Relaxed crystal structures

Fe4CoIn2 (R-3m), relaxed in r2SCAN:
{"group": "R-3m", "cell": {"a": 4.299, "c": 18.478}, "sites": [["Fe", "6c", 0, 0, 0.1354], ["Fe", "6c", 0, 0, 0.4385], ["Co", "3a", 0, 0, 0], ["In", "6c", 0, 0, 0.2811]]}

Fe4RhGa2 (R-3m), relaxed in r2SCAN:
{"group": "R-3m", "cell": {"a": 4.102, "c": 18.226}, "sites": [["Fe", "6c", 0, 0, 0.1417], ["Fe", "6c", 0, 0, 0.4343], ["Rh", "3a", 0, 0, 0], ["Ga", "6c", 0, 0, 0.2795]]}

Fe4RhAl2 (R-3m), relaxed in r2SCAN:
{"group": "R-3m", "cell": {"a": 4.098, "c": 18.116}, "sites": [["Fe", "6c", 0, 0, 0.1422], ["Fe", "6c", 0, 0, 0.4347], ["Rh", "3a", 0, 0, 0], ["Al", "6c", 0, 0, 0.2828]]}
